Relaxed surfaces of AuAg15Ga8B8O32 (I-4)

Miller indices refer to the conventional cell with roughly a = 9.8 Å, c = 15.0 Å. A slab's termination, or an adsorbate's site, needn't be the most stable one. Unless it was free, the lattice is the bulk crystal's, which may come from another functional.

A (101) slab (30 Ag, 2 Au, 16 B, 16 Ga and 64 O atoms), relaxed in r2SCAN with the first 52 atoms held:
128
Lattice="9.7926 0 0 -4.8963 8.9667 0 0 0 29.8683" pbc="T T F"
O 0.64 0.347 11.634
O 5.513 0.359 11.612
O 3.083 4.845 11.625
O -1.833 4.856 11.628
Ag -0.002 3.392 12.324
Ag -2.437 7.864 12.328
Ag 2.437 7.862 12.331
Ag 4.875 3.374 12.367
Ga 4.896 0.462 13.35
Ga 0 0.473 13.357
O 3.478 1.641 13.392
O 8.418 1.699 13.392
Ga 2.448 4.946 13.355
Ga -2.452 4.964 13.362
O 1.054 6.153 13.403
O 5.954 6.18 13.413
O 1.827 3.312 13.945
O 6.732 3.314 13.939
O 4.256 7.812 13.937
O -0.617 7.797 13.957
O 6.314 0.976 14.412
B 2.437 2.029 14.374
B 7.356 2.031 14.37
O 3.833 5.508 14.447
B 0.005 6.518 14.388
B 4.894 6.551 14.383
O 1.374 1 14.465
O -1.058 5.48 14.455
Ag 0 3.613 15.404
Au 4.896 3.619 15.408
Ag -2.429 8.104 15.41
Ag 2.447 8.09 15.423
O 3.06 2.152 15.721
O 7.966 2.157 15.717
O 0.632 6.639 15.728
O 5.505 6.704 15.726
Ag 0.002 0.706 16.444
Ag 4.917 0.739 16.411
Ag -2.483 5.194 16.409
Ag 2.483 5.171 16.444
Ga 2.452 2.29 17.464
Ga 7.345 2.277 17.45
O 1.058 3.499 17.494
O 5.96 3.503 17.524
Ga 0 6.766 17.459
Ga 4.896 6.777 17.466
O -1.38 7.992 17.504
O 3.497 7.981 17.515
O -0.632 5.131 18.041
O 1.833 0.661 18.065
O 6.71 0.654 18.056
O 4.288 5.156 18.102
Ag 4.465 0.735 7.312
Ag 1.716 1.124 7.306
Au 4.45 8.462 7.32
Ag 1.966 4.89 7.399
O 0.752 3.037 7.512
Ag 7.213 4.11 7.464
O -1.918 8.106 7.503
O 5.555 2.657 7.563
O 2.939 7.032 7.566
Ag -0.313 6.372 8.209
Ag 7.39 1.395 8.308
Ag 4.938 5.918 8.399
Ga 0.102 3.112 9.222
Ga -2.452 7.789 9.242
Ga 4.886 3.056 9.251
O 3.482 4.261 9.29
O -1.288 4.412 9.286
Ga 2.418 7.533 9.302
O 0.971 8.676 9.268
O -3.939 8.852 9.325
O -3.003 6.046 9.745
O 1.782 5.889 9.849
O 4.273 1.443 9.861
O -0.671 1.541 9.887
B -0.048 0.244 10.318
B 4.881 0.185 10.291
O 6.307 3.736 10.286
B 2.447 4.64 10.302
B -2.413 4.752 10.261
O 1.4 3.609 10.436
O -1.091 8.129 10.435
O 3.771 8.173 10.41
Ag 2.495 1.747 11.262
Ag 7.279 1.865 11.332
Ag 0.031 6.265 11.306
Ag 4.933 6.295 11.312
O -1.047 2.798 18.539
B 0.005 3.852 18.489
B 4.907 3.86 18.522
B -2.428 8.341 18.501
B 2.449 8.337 18.507
O 3.846 2.818 18.559
O -3.488 7.294 18.55
O 1.394 7.289 18.558
Ag 0.005 0.842 19.427
Ag 4.901 0.856 19.437
Ag -2.44 5.334 19.426
Ag 2.443 5.33 19.431
O 0.618 3.992 19.81
O 5.533 3.976 19.837
O -1.815 8.475 19.823
O 3.064 8.485 19.826
Ag 2.609 2.593 20.586
Ag 7.496 2.582 20.57
Ag 0.155 7.075 20.58
Ag 5.052 7.075 20.579
Ga 0.19 4.043 21.641
Ga 5.094 4.043 21.667
Ga -2.253 8.528 21.652
Ga 2.639 8.528 21.658
O 1.505 0.988 21.867
O 6.402 0.989 21.886
O -0.945 5.471 21.865
O 3.955 5.47 21.874
B 0.146 1.12 22.111
B 5.043 1.122 22.128
O -0.419 2.381 22.107
O 4.481 2.383 22.133
B -2.302 5.606 22.119
B 2.595 5.603 22.113
O -2.864 6.867 22.118
O 2.033 6.865 22.12
O 1.845 4.472 22.276
O 6.745 4.476 22.302
O -0.603 8.958 22.295
O 4.296 8.956 22.287
